Relaxed structures from a DFT study of the Σ19 (532)[-111] symmetric tilt grain boundary in rock-salt MgO

They can include metastable forms and reference structures, such as a clean host or a free molecule. Learned potentials proposed many of the starting structures, and made any amorphous part.

One form of the boundary (89 Mg and 89 O atoms), relaxed in r2SCAN:
178
Lattice="7.2811 0 0 -2.427 7.4807 0 -0.0051 -4.1341 31.8085" pbc="T T T"
Mg 2.429 2.264 0.17
O 6.069 2.264 0.171
Mg -0.001 6.792 0.511
O 3.64 6.791 0.514
Mg -0.001 3.838 0.854
O 3.64 3.838 0.854
Mg 0.004 0.889 1.189
O 3.644 0.889 1.19
O 1.21 5.412 1.538
Mg 4.851 5.411 1.536
O 1.215 2.458 1.878
Mg 4.856 2.458 1.876
O -1.213 6.996 2.205
Mg 2.426 6.995 2.213
O -1.218 4.03 2.556
Mg 2.422 4.029 2.559
Mg 2.438 1.078 2.904
O 6.076 1.078 2.906
Mg -0.008 5.618 3.239
O 3.632 5.616 3.241
Mg -0.002 2.658 3.589
O 3.641 2.656 3.584
Mg 0.013 -0.285 3.895
O 3.646 -0.282 3.909
O 1.203 4.208 4.273
Mg 4.853 4.206 4.268
O 1.228 1.291 4.623
Mg 4.863 1.296 4.631
O -1.238 5.825 4.877
Mg 2.385 5.815 4.891
Mg 2.445 2.81 5.289
O 6.073 2.816 5.299
Mg 2.436 -0.079 5.724
O 6.074 -0.081 5.697
O 3.581 4.438 5.94
Mg -0.068 4.448 5.964
Mg 0.056 1.482 6.306
O 3.683 1.476 6.332
Mg 4.873 6.017 6.508
O 1.209 6.009 6.553
O 0.99 3.079 7.197
Mg 4.619 3.072 7.211
O 1.163 0.129 7.322
Mg 4.819 0.093 7.303
O -1.344 4.677 7.458
Mg 2.348 4.674 7.46
Mg 1.873 1.829 8.72
O 5.609 1.809 8.721
Mg -0.41 3.433 8.72
O 3.255 3.386 8.719
Mg -0.938 6.236 8.72
O 2.902 6.233 8.72
O -1.345 4.677 9.98
Mg 2.347 4.674 9.979
O 1.16 0.129 10.117
Mg 4.816 0.093 10.136
O 0.99 3.079 10.243
Mg 4.618 3.072 10.229
Mg -2.411 6.017 10.931
O 1.206 6.009 10.885
Mg 0.052 1.482 11.131
O 3.68 1.476 11.106
Mg -0.071 4.449 11.475
O 3.579 4.438 11.499
Mg 2.433 -0.079 11.716
O 6.07 -0.081 11.742
O -1.211 2.816 12.138
Mg 2.441 2.81 12.148
Mg 2.382 5.816 12.548
O -1.24 5.826 12.562
O 1.225 1.29 12.815
Mg 4.859 1.296 12.806
O 1.2 4.209 13.166
Mg 4.85 4.207 13.171
Mg 0.01 -0.284 13.545
O 3.644 -0.281 13.531
Mg -0.005 2.658 13.847
O 3.638 2.655 13.851
Mg -0.01 5.619 14.202
O 3.63 5.617 14.198
Mg 2.434 1.078 14.535
O 6.072 1.079 14.533
O -1.22 4.029 14.882
Mg 2.42 4.028 14.877
O 1.212 -0.484 15.236
Mg 4.851 -0.485 15.229
O 1.209 2.455 15.557
Mg 4.85 2.455 15.557
Mg -0.003 -2.067 15.904
O 3.638 -2.067 15.904
Mg -0.001 0.891 16.251
O 3.64 0.891 16.251
Mg -0.002 3.831 16.579
O 3.636 3.831 16.572
Mg 2.429 -0.682 16.931
O 6.069 -0.683 16.927
O -1.223 2.268 17.276
Mg 2.415 2.268 17.273
O 1.219 -2.27 17.61
Mg 4.859 -2.273 17.606
O 1.211 0.691 17.957
Mg 4.854 0.689 17.961
O 1.205 3.628 18.277
Mg 4.839 3.631 18.263
Mg -0.001 -0.86 18.637
O 3.649 -0.862 18.643
Mg -0.01 2.051 19.002
O 3.624 2.056 18.993
O 6.089 -2.479 19.246
Mg 2.467 -2.47 19.26
Mg 2.408 0.537 19.661
O 6.06 0.53 19.67
O -1.221 3.428 20.067
Mg 2.416 3.425 20.093
O 1.27 -1.092 20.31
Mg 4.92 -1.102 20.333
O 1.169 1.871 20.702
Mg 4.797 1.865 20.677
O 3.643 -2.662 20.924
Mg 7.26 -2.67 20.878
Mg 0.231 0.274 21.579
O 3.859 0.267 21.566
O 3.689 3.218 21.691
Mg 0.033 3.253 21.673
Mg 2.502 -1.327 21.829
O 6.194 -1.33 21.828
O 1.947 -2.887 23.089
Mg 5.787 -2.889 23.088
Mg 5.259 -0.086 23.088
O 1.594 -0.039 23.089
O -0.76 1.537 23.088
Mg 2.976 1.518 23.089
Mg 2.501 -1.327 24.348
O 6.193 -1.33 24.35
O 3.686 3.218 24.487
Mg 0.03 3.253 24.505
Mg 0.23 0.274 24.598
O 3.859 0.267 24.611
Mg -0.024 -2.67 25.3
O 3.64 -2.662 25.255
O 1.166 1.871 25.477
Mg 4.793 1.865 25.502
Mg 4.917 -1.102 25.844
O 1.268 -1.091 25.869
O -1.225 3.428 26.111
Mg 2.413 3.425 26.085
O -1.224 0.53 26.509
Mg 2.404 0.536 26.519
Mg 2.464 -2.469 26.917
O 6.087 -2.479 26.932
Mg -0.014 2.05 27.177
O 3.621 2.056 27.186
Mg -0.004 -0.86 27.541
O 3.646 -0.862 27.536
O 1.203 3.628 27.9
Mg 4.836 3.631 27.914
O 1.208 0.69 28.225
Mg 4.851 0.688 28.219
O 1.217 -2.269 28.567
Mg 4.856 -2.272 28.57
O -1.227 2.269 28.902
Mg 2.411 2.268 28.904
Mg 2.427 -0.683 29.25
O 6.067 -0.683 29.252
Mg 2.423 -3.648 29.596
O 6.062 -3.65 29.603
Mg -0.008 0.888 29.932
O 3.634 0.889 29.931
Mg -0.002 -2.065 30.272
O 3.639 -2.065 30.271
O 1.205 2.458 30.619
Mg 4.845 2.458 30.619
O 1.209 -0.492 30.955
Mg 4.85 -0.491 30.954
O 1.209 -3.445 31.295
Mg 4.85 -3.446 31.297
O -1.22 1.083 31.638
Mg 2.42 1.082 31.639

One form of the boundary (89 Mg and 89 O atoms), relaxed in r2SCAN:
178
Lattice="7.2811 0 0 -2.427 7.4807 0 -2.4282 -1.3773 32.1509" pbc="T T T"
Mg 2.428 2.264 0.171
O 6.069 2.264 0.174
Mg 0 6.791 0.511
O 3.64 6.792 0.515
Mg 0 3.839 0.853
O 3.639 3.841 0.856
Mg 0.004 0.887 1.192
O 3.644 0.889 1.192
O 1.212 5.414 1.532
Mg 4.853 5.414 1.53
O 1.213 2.455 1.875
Mg 4.852 2.458 1.879
O -1.212 6.99 2.204
Mg 2.425 6.993 2.212
O -1.221 4.031 2.556
Mg 2.416 4.03 2.562
Mg 2.438 1.076 2.907
O 6.076 1.074 2.913
Mg 0 5.621 3.245
O 3.637 5.622 3.25
Mg 0 2.659 3.583
O 3.636 2.662 3.589
Mg -2.41 7.191 3.902
O 1.223 7.203 3.913
O 1.2 4.225 4.244
Mg 4.845 4.227 4.241
O 1.228 1.258 4.604
Mg 4.861 1.275 4.624
O -1.233 5.823 4.891
Mg 2.397 5.831 4.902
O -1.23 2.808 5.291
Mg 2.405 2.802 5.311
Mg 2.398 -0.084 5.755
O 6.047 -0.084 5.763
Mg -0.062 4.423 5.977
O 3.581 4.448 5.979
Mg 0.123 1.489 6.306
O 3.725 1.519 6.332
Mg -2.351 6.034 6.567
O 1.221 6.029 6.551
O 1.117 3.054 6.937
Mg 4.769 3.109 6.932
O 1.059 0.087 7.349
Mg 4.613 0.075 7.329
O -1.374 4.588 7.407
Mg 2.18 4.569 7.367
O 4.7 0.088 9.238
Mg -1.461 4.569 9.22
O 2.266 4.589 9.181
Mg 0.972 0.075 9.259
Mg 1.128 3.11 9.654
O 4.757 3.055 9.651
O -2.42 6.029 10.037
Mg 1.29 6.034 10.02
O 0.084 1.519 10.255
Mg 3.764 1.489 10.282
O -0.059 4.449 10.609
Mg 3.579 4.423 10.61
O 2.407 -0.083 10.825
Mg 6.038 -0.083 10.832
Mg -1.236 2.802 11.276
O 2.41 2.808 11.297
Mg -1.244 5.831 11.686
O 2.407 5.823 11.697
Mg 1.22 1.275 11.963
O 4.869 1.259 11.983
O -2.441 4.226 12.343
Mg 1.204 4.227 12.346
O 0.009 -0.277 12.674
Mg 3.658 -0.289 12.685
O -0.005 2.663 12.998
Mg 3.64 2.659 13.004
O -0.004 5.622 13.338
Mg 3.641 5.621 13.342
Mg -1.203 1.077 13.68
O 2.435 1.074 13.675
Mg -1.225 4.03 14.024
O 2.418 4.03 14.031
Mg 1.211 -0.486 14.375
O 4.855 -0.49 14.383
Mg 1.212 2.459 14.709
O 4.853 2.456 14.712
O -2.429 5.415 15.052
Mg 1.212 5.414 15.056
O 0.004 0.891 15.394
Mg 3.646 0.887 15.398
O -0.002 3.842 15.733
Mg 3.639 3.839 15.734
Mg -1.214 -0.689 16.075
O 2.426 -0.689 16.075
Mg -1.213 2.264 16.417
O 2.428 2.261 16.418
Mg -1.22 5.216 16.753
O 2.422 5.213 16.756
Mg 1.214 0.69 17.095
O 4.855 0.688 17.099
O -2.427 3.647 17.439
Mg 1.214 3.644 17.442
O -2.429 6.594 17.768
Mg 1.215 6.59 17.776
O 0.007 2.074 18.12
Mg 3.651 2.073 18.126
O -0.009 5.029 18.476
Mg 3.629 5.027 18.471
Mg -1.215 0.483 18.809
O 2.43 0.481 18.813
Mg -1.214 3.444 19.146
O 2.431 3.44 19.152
Mg -1.232 6.393 19.465
O 2.417 6.38 19.477
Mg 1.222 1.876 19.804
O 4.867 1.878 19.808
O -2.443 4.845 20.168
Mg 1.206 4.828 20.188
O 0.019 0.281 20.454
Mg 3.67 0.272 20.465
O 0.016 3.295 20.854
Mg 3.662 3.301 20.875
Mg -3.612 6.187 21.319
O 0.019 6.187 21.326
Mg -1.153 1.68 21.541
O 2.485 1.655 21.542
Mg -1.338 4.614 21.869
O 2.342 4.584 21.895
Mg 1.136 0.069 22.131
O 4.846 0.074 22.114
O -2.331 3.049 22.5
Mg 1.298 2.994 22.497
Mg 3.887 1.534 22.931
O -2.274 6.016 22.913
Mg 1.454 6.028 22.892
O 0.16 1.514 22.97
O 3.8 1.515 24.744
Mg 0.246 1.535 24.784
Mg -2.187 6.029 24.822
O 1.366 6.016 24.801
Mg -2.344 2.994 25.218
O 1.309 3.049 25.214
O 1.205 0.075 25.6
Mg 4.776 0.069 25.584
O -1.299 4.585 25.819
Mg 2.302 4.615 25.845
O -1.156 1.655 26.172
Mg 2.487 1.681 26.173
O -3.622 6.187 26.387
Mg 0.028 6.187 26.396
Mg 0.021 3.302 26.84
O 3.656 3.295 26.86
Mg 0.029 0.273 27.249
O 3.659 0.281 27.26
Mg -2.435 4.829 27.526
O 1.197 4.845 27.547
Mg -2.419 1.876 27.91
O 1.226 1.878 27.907
O 1.203 -1.099 28.238
Mg 4.836 -1.087 28.249
O -1.21 3.441 28.562
Mg 2.426 3.444 28.568
O -1.211 0.482 28.901
Mg 2.425 0.483 28.906
O -3.65 5.029 29.238
Mg -0.013 5.028 29.244
Mg 0.01 2.074 29.589
O 3.647 2.073 29.595
Mg 0.001 -0.89 29.939
O 3.638 -0.887 29.947
Mg -2.426 3.645 30.272
O 1.213 3.648 30.276
Mg -2.428 0.69 30.621
O 1.214 0.689 30.619
O -1.218 5.215 30.959
Mg 2.422 5.217 30.959
O -1.213 2.263 31.295
Mg 2.426 2.264 31.297
O -1.214 -0.689 31.636
Mg 2.426 -0.688 31.64
O -3.643 3.84 31.976
Mg -0.002 3.839 31.98

One form of the boundary (89 Mg and 89 O atoms), relaxed in r2SCAN:
178
Lattice="7.2811 0 0 -2.427 7.4807 0 2.429 1.3734 31.4151" pbc="T T T"
O -1.214 3.74 0
Mg 2.427 3.74 0
Mg 2.426 0.792 0.338
O 6.067 0.792 0.335
Mg 0 5.311 0.681
O 3.642 5.311 0.683
Mg 0 2.363 1.025
O 3.64 2.362 1.03
O 1.214 6.889 1.363
Mg 4.854 6.89 1.362
O 1.213 3.94 1.703
Mg 4.852 3.938 1.71
O 1.211 0.992 2.038
Mg 4.852 0.99 2.042
O -1.206 5.494 2.39
Mg 2.44 5.496 2.386
Mg 2.418 2.568 2.748
O 6.06 2.566 2.744
Mg -0.004 7.1 3.039
O 3.641 7.098 3.032
Mg 0 4.121 3.407
O 3.635 4.129 3.426
Mg -0.001 1.165 3.769
O 3.629 1.169 3.78
O 1.238 5.711 4.09
Mg 4.87 5.722 4.112
O 1.181 2.785 4.421
Mg 4.813 2.781 4.424
O -1.18 7.242 4.703
Mg 2.473 7.238 4.704
O 6.017 4.348 5.238
Mg 2.38 4.364 5.245
O 5.955 1.385 5.442
Mg 2.293 1.363 5.475
Mg 0.076 5.965 5.666
O 3.701 5.975 5.701
Mg -0.009 2.937 6.175
O 3.59 2.927 6.212
O 0.937 7.503 6.729
Mg 4.537 7.562 6.734
Mg 4.674 1.447 6.91
O 1.017 1.477 6.931
O 0.961 4.54 6.852
Mg 4.564 4.524 6.868
Mg 2.137 0.782 8.327
O 5.816 0.798 8.343
Mg -0.18 5.185 8.287
O 3.443 5.214 8.265
Mg 2.109 3.82 8.46
O 5.79 3.76 8.464
O -1.263 6.666 8.982
Mg 2.419 6.676 9.02
O 1.274 2.232 9.494
Mg 4.931 2.222 9.53
Mg 4.72 5.101 9.72
O 1.101 5.123 9.754
O 3.591 0.605 9.958
Mg 7.235 0.622 9.95
Mg 0.048 3.495 10.493
O 3.675 3.499 10.493
Mg -0.04 6.519 10.771
O 3.609 6.523 10.774
Mg 2.444 1.979 11.084
O 6.093 1.968 11.106
Mg 2.427 4.903 11.426
O 6.057 4.908 11.416
O -1.218 7.867 11.771
Mg 2.428 7.859 11.789
O 1.215 3.355 12.163
Mg 4.851 3.357 12.157
Mg 4.846 6.307 12.447
O 1.207 6.304 12.451
O 3.649 1.752 12.807
Mg 7.295 1.754 12.811
Mg -0.001 4.728 13.154
O 3.639 4.73 13.158
Mg -0.001 7.676 13.487
O 3.642 7.678 13.493
Mg 2.428 3.148 13.834
O 6.068 3.147 13.831
Mg 2.428 6.1 14.171
O 6.068 6.1 14.167
O 1.216 1.57 14.515
Mg 4.856 1.569 14.515
O 1.214 4.529 14.86
Mg 4.855 4.529 14.857
O 1.214 7.476 15.195
Mg 4.855 7.477 15.196
O 3.641 2.949 15.534
Mg 7.281 2.95 15.536
Mg 0.002 5.904 15.879
O 3.642 5.905 15.881
Mg 2.428 1.377 16.219
O 6.069 1.378 16.22
Mg 2.429 4.325 16.558
O 6.069 4.325 16.556
Mg 2.427 7.285 16.9
O 6.067 7.284 16.9
O 1.215 2.754 17.248
Mg 4.855 2.754 17.244
O 1.215 5.707 17.584
Mg 4.855 5.706 17.582
O 3.641 1.176 17.922
Mg 7.284 1.179 17.928
O 3.644 4.124 18.257
Mg 7.284 4.126 18.261
Mg -0.012 7.1 18.604
O 3.635 7.102 18.608
Mg 2.437 2.547 18.968
O 6.076 2.551 18.964
Mg 2.432 5.497 19.258
O 6.068 5.499 19.252
Mg 4.855 0.995 19.626
O 8.502 0.987 19.644
O 1.226 3.947 20
Mg 4.856 3.951 19.989
O 1.19 6.886 20.309
Mg 4.839 6.875 20.331
O 3.675 2.331 20.641
Mg 7.323 2.335 20.644
O 3.608 5.355 20.922
Mg 7.235 5.359 20.922
Mg 0.048 8.232 21.465
O 3.692 8.249 21.457
O 6.182 3.731 21.661
Mg 2.563 3.753 21.695
Mg 2.352 6.632 21.885
O 6.009 6.622 21.921
Mg 4.864 2.178 22.395
O 8.547 2.188 22.433
Mg 5.174 5.034 22.955
O 1.493 5.094 22.951
Mg 7.463 3.669 23.129
O 1.467 8.056 23.072
Mg 5.146 8.072 23.088
O 3.84 3.64 23.15
Mg 2.719 4.33 24.548
Mg 2.609 7.407 24.505
O 6.267 7.378 24.485
O 6.322 4.314 24.563
Mg 2.747 1.292 24.682
O 6.346 1.351 24.686
O 3.693 5.927 25.203
Mg 7.292 5.917 25.24
O 3.582 2.879 25.714
Mg 7.207 2.89 25.749
Mg 4.99 7.491 25.94
O 1.328 7.469 25.973
O 1.266 4.506 26.177
Mg 4.903 4.49 26.17
Mg 4.81 1.616 26.711
O 8.463 1.612 26.712
Mg 2.47 6.073 26.991
O 6.102 6.069 26.994
Mg 2.413 3.132 27.303
O 6.045 3.143 27.325
O 3.654 7.685 27.635
Mg 7.284 7.689 27.646
O 3.649 4.725 27.989
Mg 7.283 4.733 28.008
O 3.642 1.756 28.383
Mg 7.287 1.754 28.376
O 1.223 6.288 28.671
Mg 4.865 6.286 28.667
Mg 4.843 3.358 29.029
O 8.489 3.36 29.025
Mg 2.431 7.864 29.373
O 6.072 7.862 29.377
Mg 2.431 4.916 29.705
O 6.07 4.914 29.712
Mg 2.429 1.964 30.053
O 6.07 1.965 30.052
O 3.643 6.492 30.385
Mg 7.283 6.491 30.39
O 3.642 3.543 30.732
Mg 7.283 3.543 30.734
O 1.216 8.062 31.08
Mg 4.857 8.062 31.077
